Relaxed structures from a DFT study of these cases:
- Co on Zr's site in Al3Zr (I4/mmm)
- Co on Al's site in Al3Zr (I4/mmm)

They can include metastable forms and reference structures, such as a clean host or a free molecule. Learned potentials proposed many of the starting structures, and made any amorphous part.

A periodic cell (Al150CoZr49, net moment 1 μB), relaxed in r2SCAN:
200
Lattice="10.0055 -10.0055 -8.6106 10.0055 10.0055 8.6106 -10.0055 -10.0055 8.6106" pbc="T T T"
Al 8.004 -8.003 -6.453
Al 5.997 -12.007 -4.316
Al 8.004 -9.998 -4.32
Al 6.003 -8 -4.31
Al 10.006 -8 -4.31
Al 8.004 -6.003 -4.306
Al 12.009 -6.001 -4.305
Al 6.016 -10.012 -2.157
Al 9.993 -10.012 -2.157
Al 6.004 -6.001 -2.163
Al 10.005 -6.001 -2.163
Al 6.015 -13.992 -2.14
Zr 4.002 -12.005 -2.054
Zr 8.004 -12.003 -2.087
Zr 8.004 -7.995 -2.063
Zr 4.014 -15.994 -2.03
Zr 4.015 -8.014 -2.035
Zr 11.994 -8.015 -2.035
Zr 4.001 -4.003 -2.043
Zr 8.004 -3.998 -2.047
Zr 12.008 -4.003 -2.043
Al 2.009 -16.004 0.003
Al 0.002 -14.008 -0.002
Al 4.032 -13.985 0.009
Al 2.01 -12.005 -0.003
Al 6.079 -11.997 0.04
Al 8.004 -10.054 0.016
Al 0.003 -10.007 0
Al 4.032 -10.022 0.004
Al 2.012 -8.012 0.007
Al 6.023 -8.026 0
Al 9.986 -8.026 0
Al 0.005 -6.01 0.004
Al 4.008 -6.011 0.004
Al 8.004 -6.003 -0.011
Al 12 -6.011 0.004
Al 2.005 -4.008 0.001
Al 6.003 -4.002 -0.002
Al 10.006 -4.002 -0.002
Al 14.004 -4.008 0.001
Al 0.003 -2.002 -0.004
Al 4.001 -2 -0.001
Al 8.004 -1.999 0
Al 12.008 -2 -0.001
Al 16.006 -2.002 -0.004
Zr 0.002 -16.007 2.042
Zr 0.005 -12.006 2.042
Zr 3.995 -12.002 2.044
Zr 0.003 -8.008 2.047
Zr 4.026 -8.025 2.045
Zr 8.004 -7.983 2.035
Zr 11.983 -8.026 2.045
Zr 0.003 -4.006 2.04
Zr 4.004 -4.004 2.045
Zr 8.004 -4.007 2.041
Zr 12.005 -4.004 2.045
Zr 0.002 0.002 2.034
Zr 4.004 0.002 2.044
Zr 8.004 0.003 2.044
Zr 12.005 0.002 2.044
Zr 16.007 0.002 2.034
Al 6.137 -10.119 2.128
Al 9.871 -10.119 2.128
Al -2.001 -14.006 2.162
Al 2.008 -14.006 2.167
Al 6.078 -13.925 2.164
Al -2.001 -10.008 2.164
Al 2.012 -10.005 2.168
Al -2.001 -6.007 2.165
Al 2.011 -6.014 2.166
Al 6.002 -6.009 2.166
Al 10.007 -6.009 2.166
Al -2.001 -2.002 2.154
Al 2.003 -2.001 2.161
Al 6.004 -2.001 2.162
Al 10.004 -2.001 2.162
Al 14.006 -2.001 2.161
Al 2.008 2.008 2.161
Al 6.005 2.008 2.167
Al 10.004 2.007 2.167
Al 14.001 2.008 2.161
Al -4.005 -14.007 4.305
Al 0.002 -14.007 4.305
Al 4.016 -14.003 4.298
Al -2.001 -12.006 4.304
Al 2.005 -12.005 4.308
Al 6.042 -12.034 4.281
Al 8.004 -10.052 4.265
Al -4.005 -10.004 4.308
Al 0.002 -10.003 4.308
Al 4.029 -10.015 4.291
Al -2.001 -8.002 4.31
Al 2.006 -8.008 4.308
Al 6.011 -8.025 4.288
Al 9.998 -8.026 4.288
Al -4.002 -6.005 4.309
Al 0 -6.005 4.309
Al 4.005 -6.006 4.307
Al 8.004 -6.008 4.306
Al 12.003 -6.006 4.307
Al -2.001 -4.008 4.299
Al 2.004 -4.002 4.306
Al 6.002 -4.004 4.307
Al 10.006 -4.004 4.307
Al 14.005 -4.002 4.306
Al 0.006 -2.001 4.295
Al 4 -2.001 4.308
Al 8.004 -2.002 4.305
Al 12.009 -2.001 4.308
Al 2.003 -0.001 4.303
Al 6.002 0 4.307
Al 10.007 0 4.307
Al 14.006 -0.001 4.303
Al 4.002 2.002 4.307
Al 8.004 2 4.312
Al 12.006 2.002 4.307
Al 6.003 4.007 4.304
Al 10.006 4.007 4.304
Al 14.005 4.004 4.306
Al -4.004 -12.004 6.448
Al 0.002 -12.004 6.448
Al 4.004 -12.008 6.437
Al 4.003 -8.005 6.45
Al 8.004 -8.007 6.431
Al 4 -4 6.45
Al 8.004 -4.004 6.448
Al 12.009 -4 6.45
Al -3.999 -7.998 6.452
Al -0.003 -7.998 6.452
Al -0.011 -3.986 6.47
Al 3.999 -0.002 6.452
Al 8.004 0 6.45
Al 12.01 -0.002 6.452
Al 3.998 3.997 6.455
Al 8.004 3.995 6.454
Al 12.011 3.997 6.455
Zr -6.003 -10.001 6.568
Zr -2.001 -10.002 6.567
Zr 2.001 -10.001 6.568
Zr 6.01 -10.013 6.551
Zr -2.001 -5.995 6.567
Zr 1.989 -5.989 6.581
Zr 6.001 -6.003 6.567
Zr 10.008 -6.003 6.567
Zr 2.001 -1.999 6.557
Zr 6.003 -2.002 6.566
Zr 10.006 -2.002 6.566
Zr 5.999 1.998 6.571
Zr 10.01 1.998 6.571
Zr 6.001 5.997 6.568
Zr 10.008 5.997 6.569
Al -8.003 -10.002 8.606
Al -4.002 -10.002 8.61
Al 0 -10.002 8.61
Al 4.001 -10.002 8.606
Al 8.004 -10.005 8.602
Al -5.998 -7.996 8.615
Al -2.001 -7.992 8.614
Al 1.996 -7.996 8.615
Al 6 -8.004 8.605
Al 10.009 -8.004 8.605
Al -3.982 -5.971 8.624
Al -0.02 -5.971 8.624
Al 3.994 -5.998 8.613
Al 8.004 -6.005 8.608
Al 1.971 -3.98 8.62
Al 6.001 -4.002 8.609
Al 3.993 -2 8.607
Al 8.004 -2.001 8.611
Al 1.971 -0.017 8.615
Al 6 -0.001 8.611
Al 3.991 1.994 8.617
Al 8.004 1.998 8.614
Al 5.998 3.996 8.615
Al 8.004 5.997 8.612
Al -2.001 -3.905 8.682
Al -0.077 -1.992 8.652
Zr -5.986 -5.986 10.657
Zr -2.001 -6.009 10.667
Zr 1.984 -5.986 10.657
Zr 6.001 -6.001 10.653
Zr 2.008 -1.996 10.655
Zr 5.998 -2 10.653
Zr 6 1.998 10.658
Zr 6 6 10.65
Al 3.995 -4.001 10.778
Al -0.073 -3.92 10.774
Al 3.991 0 10.778
Al 3.992 3.992 10.777
Co -1.999 -2.324 11.14
Al -2.001 -4.027 12.937
Al 1.988 -3.998 12.909
Al -0.038 -2.029 12.892
Al 3.998 -1.999 12.918
Al 1.974 -0.009 12.901
Al 3.997 1.998 12.919
Al 1.999 -2.002 15.048
Al -2.001 -2.01 15.064
Al 2 2.001 15.06
Zr -0.006 -0.008 15.161

A periodic cell (Al149CoZr50, net moment 1.9 μB), relaxed in r2SCAN:
200
Lattice="10.0055 -10.0055 -8.6106 10.0055 10.0055 8.6106 -10.0055 -10.0055 8.6106" pbc="T T T"
Al 8.004 -11.973 -6.526
Al 8.004 -8.038 -6.526
Al 11.998 -8.007 -6.456
Al 6.013 -12.007 -4.312
Al 8.004 -10.005 -4.308
Al 6.013 -8.004 -4.312
Al 9.996 -8.004 -4.312
Al 8.004 -6.012 -4.312
Al 12.005 -6.005 -4.306
Al 6.005 -10.005 -2.167
Al 6.002 -6.002 -2.165
Al 10.006 -6.002 -2.165
Zr 4 -12.008 -2.042
Zr 4 -8.003 -2.042
Zr 8.004 -8.001 -2.038
Zr 3.998 -4 -2.042
Zr 8.004 -4 -2.043
Zr 12.011 -4 -2.042
Al 1.986 -16.03 0
Al 0.002 -14.01 0
Al 3.996 -14.012 0
Al 2 -12.005 0
Al 6.001 -12.009 0
Al -0.002 -10.005 0
Al 4.002 -10.005 0
Al 8.004 -10.005 0
Al 2 -8.006 0
Al 6.001 -8.002 0
Al 10.008 -8.002 0
Al 0.002 -6.001 0
Al 3.996 -5.999 0
Al 8.004 -6 0
Al 12.013 -5.999 0
Al 1.986 -3.981 0
Al 6.001 -4.001 0
Al 10.008 -4.001 0
Al 14.023 -3.981 0
Al 4.004 -1.997 0
Al 8.004 -2 0
Al 12.005 -1.997 0
Al 16.111 -1.939 0
Al 1.98 0 0
Al 6.003 0 0
Al 10.006 0 0
Al 14.029 0 0
Co 18.01 0 0
Zr -0.005 -16.013 2.041
Zr 0 -12.006 2.045
Zr 4 -12.008 2.042
Zr 0 -8.005 2.045
Zr 4 -8.003 2.042
Zr 8.004 -8.001 2.038
Zr -0.005 -3.998 2.041
Zr 3.998 -4 2.042
Zr 8.004 -4 2.043
Zr 12.011 -4 2.042
Zr 3.997 0 2.043
Zr 8.004 0 2.045
Zr 12.012 0 2.043
Zr 0.004 0 2.067
Zr 16.005 0 2.067
Al -2.001 -14.008 2.164
Al 1.997 -14.01 2.16
Al -2.001 -10.005 2.162
Al 2.002 -10.005 2.167
Al 6.005 -10.005 2.167
Al -2.001 -6.003 2.164
Al 1.997 -6 2.16
Al 6.002 -6.002 2.165
Al 10.006 -6.002 2.165
Al 1.993 -1.999 2.154
Al 6.001 -2 2.162
Al 10.007 -2 2.162
Al 14.016 -1.999 2.154
Al 6.001 2 2.162
Al 10.007 2 2.162
Al 14.016 1.999 2.154
Al -4.001 -14.009 4.305
Al -0.001 -14.009 4.305
Al 4.004 -14.006 4.306
Al -2.001 -12.006 4.306
Al 2.003 -12.007 4.305
Al 6.013 -12.007 4.312
Al -4.004 -10.005 4.306
Al 0.002 -10.005 4.306
Al 4.004 -10.005 4.307
Al 8.004 -10.005 4.308
Al -2.001 -8.005 4.306
Al 2.003 -8.004 4.305
Al 6.013 -8.004 4.312
Al 9.996 -8.004 4.312
Al -4.001 -6.002 4.305
Al -0.001 -6.002 4.305
Al 4.004 -6.005 4.306
Al 8.004 -6.012 4.312
Al 12.005 -6.005 4.306
Al -2.001 -3.993 4.298
Al 2 -4.001 4.305
Al 6.004 -4.004 4.306
Al 10.004 -4.004 4.306
Al 14.009 -4.001 4.305
Al -0.01 -2.001 4.299
Al 4.001 -2.002 4.305
Al 8.004 -2.001 4.305
Al 12.008 -2.002 4.305
Al 1.999 0 4.303
Al 6.002 0 4.304
Al 10.007 0 4.304
Al 14.009 0 4.303
Al 4.001 2.002 4.305
Al 8.004 2.001 4.305
Al 12.008 2.002 4.305
Al 6.004 4.004 4.306
Al 10.004 4.004 4.306
Al 14.009 4.001 4.305
Al -4.004 -12.006 6.449
Al 0.002 -12.006 6.449
Al -4.004 -8.005 6.449
Al 0.002 -8.005 6.449
Al -4.003 -4.003 6.446
Al 0.001 -4.003 6.446
Al 8.004 -4.003 6.447
Al -0.002 0 6.443
Al 4.001 0 6.444
Al 8.004 0 6.449
Al 12.007 0 6.444
Al 8.004 4.003 6.447
Al 4.01 -12.004 6.456
Al 8.004 -11.973 6.526
Zr 5.999 -10.005 6.544
Al 4.01 -8.007 6.456
Al 8.004 -8.038 6.526
Al 11.998 -8.007 6.456
Al 4.006 -4.005 6.45
Al 12.003 -4.005 6.45
Al 4.006 4.005 6.45
Al 12.003 4.005 6.45
Zr -6.008 -10.005 6.568
Zr -2.001 -10.005 6.566
Zr 2.006 -10.005 6.568
Zr -6.008 -6.006 6.568
Zr -2.001 -6.005 6.567
Zr 2.006 -6.006 6.568
Zr 6.008 -6.008 6.569
Zr 10.001 -6.008 6.569
Zr -2.001 -2.004 6.572
Zr 2.003 -2.003 6.569
Zr 6.004 -2 6.566
Zr 10.005 -2 6.566
Zr 2.003 2.003 6.569
Zr 6.004 2 6.566
Zr 10.005 2 6.566
Zr 6.008 6.008 6.569
Zr 10.001 6.008 6.569
Al 6.105 -8.066 8.611
Al 9.903 -8.066 8.611
Al -6.002 -8.008 8.611
Al -2.001 -8.005 8.611
Al 1.999 -8.008 8.611
Al -4.004 -6.005 8.611
Al 0.002 -6.005 8.611
Al 4.018 -6.025 8.611
Al 8.004 -5.978 8.611
Al -2.001 -4.005 8.611
Al 2.007 -4.007 8.611
Al 6.001 -4.004 8.611
Al 0.002 -2.004 8.611
Al 4.004 -1.999 8.611
Al 8.004 -2.005 8.611
Al 2.001 0 8.611
Al 6.005 0 8.611
Al 4.004 1.999 8.611
Al 8.004 2.005 8.611
Al 6.001 4.004 8.611
Al 8.004 5.978 8.611
Al 9.903 8.066 8.611
Zr -2.001 -2.004 10.649
Zr -6.008 -6.006 10.653
Zr -2.001 -6.005 10.654
Zr 2.006 -6.006 10.653
Zr 6.008 -6.008 10.652
Zr 2.003 -2.003 10.652
Zr 6.004 -2 10.656
Zr 2.003 2.003 10.652
Zr 6.004 2 10.656
Zr 6.008 6.008 10.652
Al -4.003 -4.003 10.775
Al 0.001 -4.003 10.775
Al 4.006 -4.005 10.771
Al -0.002 0 10.778
Al 4.001 0 10.777
Al 4.006 4.005 10.771
Al -2.001 -3.993 12.923
Al 2 -4.001 12.917
Al -0.01 -2.001 12.922
Al 4.001 -2.002 12.916
Al 1.999 0 12.918
Al 4.001 2.002 12.916
Al 1.993 -1.999 15.067
Zr 0.004 0 15.154

A periodic cell (Al149CoZr50, net moment 1.8 μB), relaxed in r2SCAN:
200
Lattice="10.0055 -10.0055 -8.6106 10.0055 10.0055 8.6106 -10.0055 -10.0055 8.6106" pbc="T T T"
Al 8.006 -8.006 -6.455
Al 6.007 -12.007 -4.306
Al 8.005 -10.006 -4.305
Al 6.003 -8.004 -4.305
Al 10.005 -8.008 -4.304
Al 8.006 -6.006 -4.304
Al 12.005 -6.006 -4.304
Al 6.005 -10.007 -2.155
Al 6.003 -6.003 -2.161
Al 10.005 -6.006 -2.156
Zr 4.003 -12.007 -2.044
Zr 4.003 -8.005 -2.045
Zr 8.007 -8.009 -2.038
Zr 4.002 -3.996 -2.046
Zr 8.007 -4.003 -2.044
Zr 12.004 -4.003 -2.044
Zr 16.009 -3.996 -2.046
Al 2.002 -16.008 -0.001
Al 0 -14.007 0
Al 4.001 -14.008 0.001
Al 2.001 -12.007 0
Al 6.001 -12.007 0.004
Al 0 -10.006 0
Al 4.001 -10.005 0.001
Al 8.011 -10.01 0.017
Al 2.002 -8.005 -0.001
Al 6.004 -8.004 0.003
Al 10.005 -8.009 0.012
Al 4.003 -6.003 -0.003
Al 8.002 -6.004 0.002
Al 12.009 -6.004 0.002
Al 1.997 -3.996 -0.017
Al 6.003 -4.005 -0.002
Al 10.005 -4.003 0
Al 14.008 -4.005 -0.002
Al 3.997 -2.001 -0.012
Al 8.004 -2.001 0
Al 12.007 -2.001 0
Al 16.014 -2.001 -0.012
Al 10.005 0.001 0
Zr 0 -16.01 2.044
Zr 0 -12.007 2.044
Zr 3.998 -12.007 2.044
Zr 0 -8.004 2.044
Zr 4.001 -8.004 2.045
Zr 8.011 -8.005 2.046
Zr 12 -8.005 2.046
Zr 0 -4 2.035
Zr 3.998 -4 2.038
Zr 8.004 -4 2.044
Zr 12.007 -4 2.044
Zr 0 -0.002 2.035
Zr 3.998 -0.002 2.038
Zr 8.004 -0.002 2.044
Zr 12.007 -0.002 2.044
Zr 16.013 -0.002 2.038
Zr 7.985 -12.007 2.056
Al -2 -14.008 2.163
Al 2 -14.008 2.163
Al -2 -10.005 2.163
Al 2 -10.005 2.163
Al 6.005 -10.003 2.173
Al -1.999 -6.001 2.155
Al 1.999 -6.001 2.155
Al 6.003 -6.003 2.161
Al 10.005 -6.002 2.161
Al -1.997 -2.001 2.151
Al 1.997 -2.001 2.151
Al 6 -2.001 2.156
Al 10.005 -2.001 2.164
Al 14.011 -2.001 2.156
Al 1.999 1.999 2.155
Al 6.003 2.001 2.161
Al 10.005 2 2.161
Al 14.008 2.001 2.161
Al -3.996 -14.01 4.308
Al 0 -14.009 4.306
Al 3.996 -14.01 4.308
Al -1.999 -12.007 4.306
Al 1.999 -12.007 4.306
Al 5.982 -12.007 4.303
Al -3.996 -10.003 4.308
Al 0 -10.004 4.306
Al 3.996 -10.003 4.308
Al 8.029 -10.03 4.305
Al -1.999 -8.002 4.306
Al 1.999 -8.002 4.306
Al 6.012 -8.013 4.305
Al 10.005 -7.983 4.307
Al -4.002 -6.003 4.305
Al 0 -6 4.306
Al 4.002 -6.003 4.305
Al 8.002 -5.997 4.302
Al 12.009 -5.997 4.302
Al -2 -4.001 4.305
Al 2 -4.001 4.305
Al 6.001 -4 4.304
Al 10.005 -4 4.305
Al 14.01 -4 4.304
Al 0 -2.001 4.305
Al 3.999 -2.001 4.304
Al 8.003 -2.001 4.305
Al 12.008 -2.001 4.305
Al 2 -0.001 4.305
Al 6.001 -0.002 4.304
Al 10.005 -0.002 4.305
Al 14.01 -0.002 4.304
Al 4.002 2.001 4.305
Al 8.002 1.995 4.302
Al 12.009 1.995 4.302
Al 6.012 4.011 4.305
Al 10.005 3.981 4.307
Al 13.999 4.011 4.305
Al -4.001 -12.007 6.45
Al 0 -12.007 6.447
Al 4.001 -12.007 6.45
Al 8.002 -8.006 6.437
Al 8.004 -4.001 6.448
Al 12.007 -4.001 6.448
Al 8.004 -0.001 6.448
Al 12.007 -0.001 6.448
Al 8.002 4.004 6.437
Al 12.009 4.004 6.437
Al -4.002 -8.004 6.45
Al 0 -8.001 6.455
Al 4.002 -8.004 6.45
Al -4 -4.001 6.455
Al 0 -3.998 6.459
Al 4 -4.001 6.455
Al 0 -0.004 6.459
Al 4 -0.002 6.455
Al 4.002 4.002 6.45
Zr -6.003 -10.012 6.564
Zr -1.999 -10.005 6.567
Zr 1.999 -10.005 6.567
Zr 6.003 -10.012 6.564
Zr 10.005 -9.986 6.554
Zr -6.003 -6.003 6.565
Zr -1.999 -5.999 6.573
Zr 1.999 -5.999 6.573
Zr 6.003 -6.003 6.565
Zr 10.005 -6 6.566
Zr -1.999 -2.001 6.576
Zr 1.999 -2.001 6.576
Zr 6.002 -2.001 6.567
Zr 10.005 -2.001 6.567
Zr 1.999 1.997 6.573
Zr 6.003 2 6.565
Zr 10.005 1.997 6.566
Zr 10.005 5.984 6.554
Al -8.009 -10.012 8.593
Al -4.002 -10.003 8.609
Al 4.002 -10.003 8.609
Al 8.009 -10.012 8.593
Al -6.002 -8.005 8.607
Al -2.004 -8.004 8.613
Al 2.004 -8.004 8.613
Al 6.002 -8.005 8.607
Al 10.005 -8.002 8.607
Al -4.002 -6.004 8.614
Al 0 -5.999 8.623
Al 4.002 -6.004 8.614
Al 8.004 -6.002 8.609
Al -1.995 -3.998 8.628
Al 1.995 -3.998 8.628
Al 6.004 -4.003 8.612
Al 0 -2.001 8.636
Al 4.004 -2.001 8.614
Al 8.005 -2.001 8.611
Al 1.995 -0.004 8.628
Al 6.004 0.001 8.612
Al 4.002 2.002 8.614
Al 8.004 2 8.609
Al 6.002 4.003 8.607
Al 10.005 4 8.607
Al 8.009 6.01 8.593
Al 10.005 8.004 8.585
Zr 6.008 6.005 10.648
Zr -6.004 -6.004 10.656
Zr -1.995 -6.003 10.657
Zr 1.995 -6.003 10.657
Zr 6.004 -6.004 10.656
Zr 2.021 -2.001 10.667
Zr 6.007 -2.001 10.655
Zr 6.004 2.002 10.656
Al -4.001 -4.005 10.784
Al 4.001 -4.005 10.784
Al 4.001 0.002 10.784
Al 4.002 4.002 10.771
Al 0 -3.949 10.946
Al 0 -0.053 10.946
Al -1.976 -3.977 12.916
Al 1.976 -3.977 12.916
Co 0 -2.001 12.916
Al 4.024 -2.001 12.914
Al 1.976 -0.025 12.916
Al 3.994 1.993 12.916
Al -1.948 -2.001 14.886
Al 1.948 -2.001 14.886
Al 2.003 2 15.048

A periodic cell (Al149CoZr50, net moment 1.9 μB), relaxed in r2SCAN:
200
Lattice="10.0055 -10.0055 -8.6106 10.0055 10.0055 8.6106 -10.0055 -10.0055 8.6106" pbc="T T T"
Al 8.004 -8.009 -6.459
Al 6.003 -12.007 -4.308
Al 8.004 -10.006 -4.308
Al 6.004 -8.007 -4.309
Al 10.004 -8.007 -4.309
Al 8.004 -6.006 -4.309
Al 12.007 -6.004 -4.306
Al 6.005 -10.007 -2.159
Al 6.004 -6.005 -2.161
Al 10.004 -6.005 -2.161
Zr 4.004 -12.007 -2.042
Zr 4.005 -8.007 -2.044
Zr 8.004 -8.006 -2.042
Zr 4.006 -4.003 -2.044
Zr 8.004 -4.004 -2.046
Zr 12.002 -4.003 -2.044
Al 2.001 -16.008 0
Al 0.001 -14.007 0
Al 4.004 -14.007 0.005
Al 2.003 -12.007 0.001
Al 6.002 -12.007 0.007
Al 0.001 -10.007 0
Al 4.004 -10.006 0.005
Al 8.004 -10.004 0.007
Al 2.001 -8.006 0
Al 6.004 -8.006 0.005
Al 10.005 -8.006 0.005
Al 4.003 -6.004 0
Al 8.004 -6.005 0.001
Al 12.005 -6.004 0
Al 1.996 -3.997 -0.007
Al 6.004 -4.003 0
Al 10.004 -4.003 0
Al 14.013 -3.997 -0.007
Al 4.007 -2.001 -0.004
Al 8.004 -2.001 -0.002
Al 12.002 -2.001 -0.004
Al 16.051 -2.001 -0.042
Al 6.004 0.001 0
Al 10.004 0.001 0
Zr -0.001 -16.011 2.042
Zr 0 -12.007 2.044
Zr 4.003 -12.007 2.05
Zr -0.001 -8.002 2.042
Zr 4.003 -8.005 2.047
Zr 8.004 -8.005 2.05
Zr -0.004 -3.998 2.038
Zr 4 -4.001 2.042
Zr 8.004 -4.002 2.044
Zr 12.009 -4.001 2.042
Zr -0.004 -0.004 2.038
Zr 4 -0.001 2.042
Zr 8.004 0 2.044
Zr 12.009 -0.001 2.042
Zr 16.013 -0.004 2.038
Al -2.001 -14.008 2.16
Al 2.002 -14.008 2.165
Al -2.001 -10.005 2.16
Al 2.002 -10.005 2.165
Al 6.008 -10.011 2.193
Al -2.001 -5.998 2.152
Al 1.999 -6.001 2.157
Al 6.003 -6.004 2.165
Al 10.006 -6.004 2.165
Al -2.001 -2.001 2.171
Al 1.996 -2.001 2.152
Al 6.003 -2.001 2.16
Al 10.006 -2.001 2.16
Al 14.013 -2.001 2.152
Al 1.999 1.999 2.157
Al 6.003 2.002 2.165
Al 10.006 2.002 2.165
Al 14.01 1.999 2.157
Al -4.002 -14.009 4.305
Al 0 -14.009 4.305
Al 4.006 -14.002 4.313
Al -2.001 -12.007 4.305
Al 2.001 -12.007 4.307
Al -4.002 -10.004 4.305
Al 0 -10.004 4.305
Al 4.006 -10.011 4.313
Al -2.001 -8.002 4.302
Al 2.002 -8.004 4.305
Al 6.009 -8.008 4.313
Al 10 -8.008 4.313
Al -4.001 -6.001 4.302
Al -0.001 -6.001 4.302
Al 4.001 -6.004 4.305
Al 8.004 -6.003 4.307
Al 12.007 -6.004 4.305
Al -2.001 -4.002 4.303
Al 1.999 -4.001 4.302
Al 6.002 -4.002 4.305
Al 10.006 -4.002 4.305
Al 14.01 -4.001 4.302
Al 0 -2.001 4.303
Al 3.999 -2.001 4.302
Al 8.004 -2.001 4.305
Al 12.009 -2.001 4.302
Al 1.999 -0.001 4.302
Al 6.002 0 4.305
Al 10.006 0 4.305
Al 14.01 -0.001 4.302
Al 4.001 2.002 4.305
Al 8.004 2.001 4.307
Al 12.007 2.002 4.305
Al 6.009 4.006 4.313
Al 10 4.006 4.313
Al 14.007 4.001 4.305
Al 6.039 -12.007 4.364
Al 8.004 -10.041 4.364
Al -4 -12.007 6.447
Al -0.002 -12.007 6.447
Al -4.001 -8.002 6.449
Al -0.001 -8.002 6.449
Al 4 -4.001 6.449
Al 8.004 -4 6.447
Al 12.009 -4.001 6.449
Al 4 -0.001 6.449
Al 8.004 -0.002 6.447
Al 12.009 -0.001 6.449
Al 4.003 -12.007 6.451
Al 4.002 -8.004 6.454
Al 8.004 -8.005 6.451
Al -4.001 -4.001 6.451
Al -0.001 -4.001 6.451
Al -0.001 -0.001 6.451
Al 4.002 4.002 6.454
Al 8.004 4.003 6.451
Al 12.007 4.002 6.454
Zr -5.999 -10.005 6.566
Zr -2.001 -10.003 6.565
Zr 1.997 -10.005 6.566
Zr 6 -10.002 6.565
Zr -6.001 -6.001 6.566
Zr -2.001 -6.001 6.568
Zr 1.999 -6.001 6.566
Zr 6.002 -5.999 6.566
Zr 10.006 -5.999 6.566
Zr -2.001 -2.001 6.573
Zr 1.999 -2.001 6.568
Zr 6.001 -2.001 6.565
Zr 10.007 -2.001 6.565
Zr 1.999 1.999 6.566
Zr 6.002 1.997 6.566
Zr 10.006 1.997 6.566
Zr 6 6 6.565
Zr 10.009 6 6.565
Al -8.009 -10.011 8.604
Al 4.007 -10.011 8.604
Al 8.004 -10.048 8.568
Al -6.002 -8.004 8.611
Al -2.001 -8.003 8.612
Al 2 -8.004 8.611
Al 6.009 -8.009 8.604
Al 10 -8.009 8.604
Al -4.001 -6.002 8.615
Al -0.001 -6.002 8.615
Al 4.002 -6.002 8.611
Al 8.004 -5.999 8.607
Al -2.001 -4.003 8.618
Al 2 -4.001 8.615
Al 6.002 -4.001 8.61
Al 0.001 -2.001 8.618
Al 4.001 -2.001 8.612
Al 8.004 -2.001 8.609
Al 2 -0.001 8.615
Al 6.002 -0.001 8.61
Al 4.002 2 8.611
Al 8.004 1.997 8.607
Al 6.009 4.007 8.604
Al 10 4.007 8.604
Al 8.004 6.046 8.568
Al 9.963 8.004 8.568
Zr 6.008 6.008 10.648
Zr -6.002 -6.002 10.657
Zr -2.001 -6.003 10.66
Zr 2 -6.002 10.657
Zr 6.004 -6.005 10.652
Zr -2.001 -2.001 10.654
Zr 2.001 -2.001 10.66
Zr 6.004 -2.001 10.655
Zr 2 2 10.657
Zr 6.004 2.003 10.652
Al -3.997 -3.997 10.804
Al -0.005 -3.997 10.804
Al 4.002 -4.002 10.776
Al -0.005 -0.005 10.804
Al 4.002 0 10.776
Al 4.004 4.004 10.768
Al 1.998 -3.997 12.924
Al 4.003 -2.001 12.918
Al 1.998 -0.005 12.924
Al 4.002 2.002 12.916
Al -2.001 -3.967 12.975
Al -0.036 -2.001 12.975
Al 2.001 -2.001 15.062
Al 2.001 2.001 15.065
Co -2.001 -2.001 15.161
Zr 0.004 0.004 15.175
